Relaxed structures from a DFT study of CCHCH2CCCHCHC adsorbed on Rh(211)

They can include metastable forms and reference structures, such as a clean host or a free molecule. Learned potentials proposed many of the starting structures, and made any amorphous part.

A slab (C8H5Rh72), relaxed in rev-vdW-DF2 with the first 36 atoms held:
85
Lattice="10.4379 0 0 -2.0876 10.227 0 0 0 25" pbc="T T F"
Rh 9.394 0.852 6
Rh 7.307 2.557 6
Rh 5.219 4.261 6
Rh 3.131 5.966 6
Rh 1.044 7.67 6
Rh -1.044 9.375 6
Rh 3.479 0 6.778
Rh 1.392 1.704 6.778
Rh -0.696 3.409 6.778
Rh 7.654 5.114 6.778
Rh 5.567 6.818 6.778
Rh 3.479 8.523 6.778
Rh 5.915 0.852 7.556
Rh 3.827 2.557 7.556
Rh 1.74 4.261 7.556
Rh -0.348 5.966 7.556
Rh 8.002 7.67 7.556
Rh 5.915 9.375 7.556
Rh 0 0 8.334
Rh 8.35 1.704 8.334
Rh 6.263 3.409 8.334
Rh 4.175 5.114 8.334
Rh 2.088 6.818 8.334
Rh 0 8.523 8.334
Rh 2.436 0.852 9.112
Rh 0.348 2.557 9.112
Rh 8.698 4.261 9.112
Rh 6.611 5.966 9.112
Rh 4.523 7.67 9.112
Rh 2.436 9.375 9.112
Rh 6.959 0 9.89
Rh 4.871 1.704 9.89
Rh 2.783 3.409 9.89
Rh 0.696 5.114 9.89
Rh -1.392 6.818 9.89
Rh 6.959 8.523 9.89
Rh 7.294 2.535 10.645
Rh 5.221 4.248 10.628
Rh 3.126 5.973 10.621
Rh 1.03 7.655 10.645
Rh -1.038 9.362 10.624
Rh 9.383 0.85 10.651
Rh 1.375 1.689 11.409
Rh 9.721 3.377 11.435
Rh 7.623 5.087 11.425
Rh 5.564 6.817 11.399
Rh 3.473 8.49 11.426
Rh 1.378 10.2 11.418
Rh 5.923 0.833 12.157
Rh 3.81 2.554 12.163
Rh 1.737 4.267 12.178
Rh -0.355 5.971 12.178
Rh 7.992 7.711 12.182
Rh 5.897 9.349 12.199
Rh 4.152 5.078 12.91
Rh 2.048 6.812 13.006
Rh -0.01 8.542 13.018
Rh -2.081 10.223 13.022
Rh 6.277 3.421 13.079
Rh 8.318 1.752 13.254
Rh 2.445 0.856 13.724
Rh 8.731 4.349 13.747
Rh 2.422 9.302 13.718
Rh 6.64 5.98 13.792
Rh 0.404 2.563 13.869
Rh 4.467 7.568 13.859
Rh 4.805 1.596 14.367
Rh 0.695 5.101 14.424
Rh 9.034 6.831 14.421
C 9.736 1.034 14.529
Rh 2.894 3.46 14.49
Rh 6.966 8.573 14.502
Rh 4.755 10.091 14.522
C 4.868 5.725 14.656
C 7.291 1.926 15.082
C 6.228 2.881 15.055
C 4.483 4.69 15.605
C 9.152 0.46 15.72
C 7.861 1.026 16.054
C 5.657 3.809 16.114
H 3.814 5.033 16.413
H 9.78 0.014 16.502
H 6.458 4.473 16.503
H 5.302 3.2 16.966
H 7.444 0.92 17.062

A slab (C8H5Rh72), relaxed in rev-vdW-DF2 with the first 36 atoms held:
85
Lattice="10.4379 0 0 -2.0876 10.227 0 0 0 25" pbc="T T F"
Rh 9.394 0.852 6
Rh 7.307 2.557 6
Rh 5.219 4.261 6
Rh 3.131 5.966 6
Rh 1.044 7.67 6
Rh -1.044 9.375 6
Rh 3.479 0 6.778
Rh 1.392 1.704 6.778
Rh -0.696 3.409 6.778
Rh 7.654 5.114 6.778
Rh 5.567 6.818 6.778
Rh 3.479 8.523 6.778
Rh 5.915 0.852 7.556
Rh 3.827 2.557 7.556
Rh 1.74 4.261 7.556
Rh -0.348 5.966 7.556
Rh 8.002 7.67 7.556
Rh 5.915 9.375 7.556
Rh 0 0 8.334
Rh 8.35 1.704 8.334
Rh 6.263 3.409 8.334
Rh 4.175 5.114 8.334
Rh 2.088 6.818 8.334
Rh 0 8.523 8.334
Rh 2.436 0.852 9.112
Rh 0.348 2.557 9.112
Rh 8.698 4.261 9.112
Rh 6.611 5.966 9.112
Rh 4.523 7.67 9.112
Rh 2.436 9.375 9.112
Rh 6.959 0 9.89
Rh 4.871 1.704 9.89
Rh 2.783 3.409 9.89
Rh 0.696 5.114 9.89
Rh -1.392 6.818 9.89
Rh 6.959 8.523 9.89
Rh 9.4 0.853 10.632
Rh 5.228 4.242 10.623
Rh 3.117 5.956 10.644
Rh 1.029 7.657 10.65
Rh 7.298 2.545 10.653
Rh -1.052 9.369 10.65
Rh 1.385 1.675 11.437
Rh 9.727 3.391 11.405
Rh 7.652 5.112 11.387
Rh 5.55 6.805 11.4
Rh 3.451 8.484 11.421
Rh 1.37 10.193 11.434
Rh 5.914 0.857 12.175
Rh 3.821 2.571 12.197
Rh 1.729 4.248 12.182
Rh -0.342 5.971 12.171
Rh 7.993 7.677 12.169
Rh 5.909 9.387 12.159
Rh 8.34 1.701 13.021
Rh 6.26 3.432 13.006
Rh 4.192 5.082 12.994
Rh 8.331 10.223 13.008
Rh -0.016 8.54 13.113
Rh 2.071 6.855 13.234
Rh 0.307 2.532 13.701
Rh 8.653 4.23 13.699
Rh 6.623 5.946 13.71
Rh 2.344 0.881 13.83
Rh 4.547 7.671 13.831
Rh 2.483 9.437 13.825
Rh 8.983 6.779 14.414
Rh 6.931 8.486 14.407
Rh 4.927 10.203 14.425
Rh 4.876 1.722 14.462
Rh 2.734 3.494 14.5
Rh 0.55 4.982 14.503
C 3.508 6.114 14.501
C 1.107 6.954 15.068
C 0.103 7.961 15.087
C 3.748 0.3 15.242
C 2.96 5.486 15.685
C 2.56 0.107 15.955
C 1.664 6.042 16.034
C -0.125 8.959 16.203
H -1.212 9.092 16.348
H 3.626 5.098 16.467
H 2.237 0.882 16.662
H 1.256 5.943 17.046
H 0.282 8.559 17.155

A slab (C8H5Rh72), relaxed in rev-vdW-DF2 with the first 36 atoms held:
85
Lattice="10.4379 0 0 -2.0876 10.227 0 0 0 25" pbc="T T F"
Rh 9.394 0.852 6
Rh 7.307 2.557 6
Rh 5.219 4.261 6
Rh 3.131 5.966 6
Rh 1.044 7.67 6
Rh -1.044 9.375 6
Rh 3.479 0 6.778
Rh 1.392 1.704 6.778
Rh -0.696 3.409 6.778
Rh 7.654 5.114 6.778
Rh 5.567 6.818 6.778
Rh 3.479 8.523 6.778
Rh 5.915 0.852 7.556
Rh 3.827 2.557 7.556
Rh 1.74 4.261 7.556
Rh -0.348 5.966 7.556
Rh 8.002 7.67 7.556
Rh 5.915 9.375 7.556
Rh 0 0 8.334
Rh 8.35 1.704 8.334
Rh 6.263 3.409 8.334
Rh 4.175 5.114 8.334
Rh 2.088 6.818 8.334
Rh 0 8.523 8.334
Rh 2.436 0.852 9.112
Rh 0.348 2.557 9.112
Rh 8.698 4.261 9.112
Rh 6.611 5.966 9.112
Rh 4.523 7.67 9.112
Rh 2.436 9.375 9.112
Rh 6.959 0 9.89
Rh 4.871 1.704 9.89
Rh 2.783 3.409 9.89
Rh 0.696 5.114 9.89
Rh -1.392 6.818 9.89
Rh 6.959 8.523 9.89
Rh 9.413 0.837 10.623
Rh 7.303 2.542 10.61
Rh 5.196 4.254 10.629
Rh 3.127 5.964 10.634
Rh 1.034 7.67 10.629
Rh -1.04 9.373 10.636
Rh 1.362 1.691 11.449
Rh 9.74 3.401 11.403
Rh 7.642 5.085 11.413
Rh 5.543 6.793 11.442
Rh 3.467 8.499 11.426
Rh 1.374 10.205 11.421
Rh 5.907 0.842 12.177
Rh 3.801 2.548 12.185
Rh 1.73 4.249 12.163
Rh -0.335 5.97 12.171
Rh 8.006 7.666 12.172
Rh 5.898 9.345 12.201
Rh 8.331 1.654 12.9
Rh 6.264 3.402 12.942
Rh 2.105 6.841 13.015
Rh 0.008 8.516 13.03
Rh -2.079 10.178 13.012
Rh 4.181 5.088 13.162
Rh 2.428 0.839 13.731
Rh 2.434 9.403 13.735
Rh 8.677 4.26 13.796
Rh 6.618 5.963 13.801
Rh 0.257 2.496 13.897
Rh 4.465 7.693 13.926
Rh 2.661 3.354 14.45
Rh 0.745 5.147 14.447
Rh 9.022 6.776 14.411
Rh 6.94 8.49 14.426
Rh 6.985 0.071 14.482
Rh 4.866 1.744 14.499
C 8.787 2.472 14.647
C 2.742 5.704 14.596
C 5.965 3.534 14.928
C 5.343 4.814 14.962
C 3.599 6.435 15.53
C 7.817 1.869 15.574
C 6.521 2.539 15.808
C 4.691 5.554 16.119
H 3.103 7.133 16.222
H 8.232 1.337 16.444
H 5.442 6.145 16.669
H 6.143 2.491 16.838
H 4.244 4.832 16.836

A slab (C8H5Rh72), relaxed in rev-vdW-DF2 with the first 36 atoms held:
85
Lattice="10.4379 0 0 -2.0876 10.227 0 0 0 25" pbc="T T F"
Rh 9.394 0.852 6
Rh 7.307 2.557 6
Rh 5.219 4.261 6
Rh 3.131 5.966 6
Rh 1.044 7.67 6
Rh -1.044 9.375 6
Rh 3.479 0 6.778
Rh 1.392 1.704 6.778
Rh -0.696 3.409 6.778
Rh 7.654 5.114 6.778
Rh 5.567 6.818 6.778
Rh 3.479 8.523 6.778
Rh 5.915 0.852 7.556
Rh 3.827 2.557 7.556
Rh 1.74 4.261 7.556
Rh -0.348 5.966 7.556
Rh 8.002 7.67 7.556
Rh 5.915 9.375 7.556
Rh 0 0 8.334
Rh 8.35 1.704 8.334
Rh 6.263 3.409 8.334
Rh 4.175 5.114 8.334
Rh 2.088 6.818 8.334
Rh 0 8.523 8.334
Rh 2.436 0.852 9.112
Rh 0.348 2.557 9.112
Rh 8.698 4.261 9.112
Rh 6.611 5.966 9.112
Rh 4.523 7.67 9.112
Rh 2.436 9.375 9.112
Rh 6.959 0 9.89
Rh 4.871 1.704 9.89
Rh 2.783 3.409 9.89
Rh 0.696 5.114 9.89
Rh -1.392 6.818 9.89
Rh 6.959 8.523 9.89
Rh 5.211 4.252 10.647
Rh 3.131 5.952 10.644
Rh 9.385 0.845 10.657
Rh 7.302 2.545 10.654
Rh 1.04 7.661 10.653
Rh -1.053 9.364 10.659
Rh 1.373 1.687 11.42
Rh 9.729 3.395 11.45
Rh 7.632 5.092 11.423
Rh 5.548 6.78 11.422
Rh 3.479 8.505 11.392
Rh 1.377 10.211 11.393
Rh 5.903 0.847 12.177
Rh 3.805 2.543 12.153
Rh 1.74 4.258 12.157
Rh -0.352 5.975 12.18
Rh 8.004 7.67 12.176
Rh 5.919 9.375 12.178
Rh 8.33 1.708 13.034
Rh 6.215 3.4 13.043
Rh 2.137 6.817 12.993
Rh 0.018 8.512 13.034
Rh -2.074 10.223 13.047
Rh 4.19 5.103 13.12
Rh 2.439 0.786 13.684
Rh 4.533 7.68 13.714
Rh 2.433 9.34 13.691
Rh 0.263 2.499 13.791
Rh 8.654 4.218 13.811
Rh 6.637 6.016 13.823
Rh 0.752 5.231 14.42
Rh 6.938 8.548 14.43
Rh 4.829 10.193 14.413
Rh 4.856 1.652 14.463
Rh 2.747 3.345 14.508
Rh -1.388 6.834 14.488
C 4.777 3.732 14.604
C 0.942 3.453 15.372
C 7.371 4.974 15.446
C 8.728 5.199 15.671
C 5.216 3.882 15.971
C 0.55 4.354 16.394
C 6.424 4.409 16.353
H 4.526 3.55 16.758
C -0.883 4.649 16.81
H 1.326 4.649 17.113
H 9.064 3.74 17.21
H 6.671 4.438 17.421
H -0.862 5.393 17.627

A slab (C8H5Rh72), relaxed in rev-vdW-DF2 with the first 36 atoms held:
85
Lattice="10.4379 0 0 -2.0876 10.227 0 0 0 25" pbc="T T F"
Rh 9.394 0.852 6
Rh 7.307 2.557 6
Rh 5.219 4.261 6
Rh 3.131 5.966 6
Rh 1.044 7.67 6
Rh -1.044 9.375 6
Rh 3.479 0 6.778
Rh 1.392 1.704 6.778
Rh -0.696 3.409 6.778
Rh 7.654 5.114 6.778
Rh 5.567 6.818 6.778
Rh 3.479 8.523 6.778
Rh 5.915 0.852 7.556
Rh 3.827 2.557 7.556
Rh 1.74 4.261 7.556
Rh -0.348 5.966 7.556
Rh 8.002 7.67 7.556
Rh 5.915 9.375 7.556
Rh 0 0 8.334
Rh 8.35 1.704 8.334
Rh 6.263 3.409 8.334
Rh 4.175 5.114 8.334
Rh 2.088 6.818 8.334
Rh 0 8.523 8.334
Rh 2.436 0.852 9.112
Rh 0.348 2.557 9.112
Rh 8.698 4.261 9.112
Rh 6.611 5.966 9.112
Rh 4.523 7.67 9.112
Rh 2.436 9.375 9.112
Rh 6.959 0 9.89
Rh 4.871 1.704 9.89
Rh 2.783 3.409 9.89
Rh 0.696 5.114 9.89
Rh -1.392 6.818 9.89
Rh 6.959 8.523 9.89
Rh 9.398 0.85 10.636
Rh 7.326 2.541 10.623
Rh 5.216 4.246 10.61
Rh 3.108 5.958 10.629
Rh 1.039 7.668 10.635
Rh -1.054 9.375 10.629
Rh 1.375 1.682 11.421
Rh 9.712 3.396 11.449
Rh 7.652 5.106 11.403
Rh 5.555 6.789 11.413
Rh 3.456 8.497 11.442
Rh 1.38 10.203 11.427
Rh 5.898 0.823 12.201
Rh 3.819 2.546 12.176
Rh 1.714 4.252 12.185
Rh -0.357 5.953 12.163
Rh 8.015 7.675 12.171
Rh 5.918 9.371 12.172
Rh 6.243 3.359 12.901
Rh 4.177 5.106 12.942
Rh 8.359 1.656 13.012
Rh 0.017 8.545 13.016
Rh -2.08 10.221 13.03
Rh 2.094 6.792 13.161
Rh 2.434 0.88 13.735
Rh 0.341 2.543 13.731
Rh 6.59 5.964 13.796
Rh 4.53 7.666 13.801
Rh 8.607 4.2 13.897
Rh 2.377 9.397 13.926
Rh 0.573 5.059 14.449
Rh -1.343 6.851 14.447
Rh 6.934 8.48 14.411
Rh 4.852 10.194 14.426
Rh 4.897 1.776 14.482
Rh 2.778 3.449 14.499
C 6.698 4.176 14.647
C 0.654 7.409 14.597
C 3.878 5.239 14.927
C 3.255 6.519 14.962
C 1.511 8.139 15.531
C 5.729 3.573 15.574
C 4.433 4.244 15.808
C 2.603 7.257 16.119
H 1.015 8.837 16.224
H 6.143 3.042 16.445
H 3.355 7.848 16.67
H 4.054 4.198 16.838
H 2.158 6.535 16.837
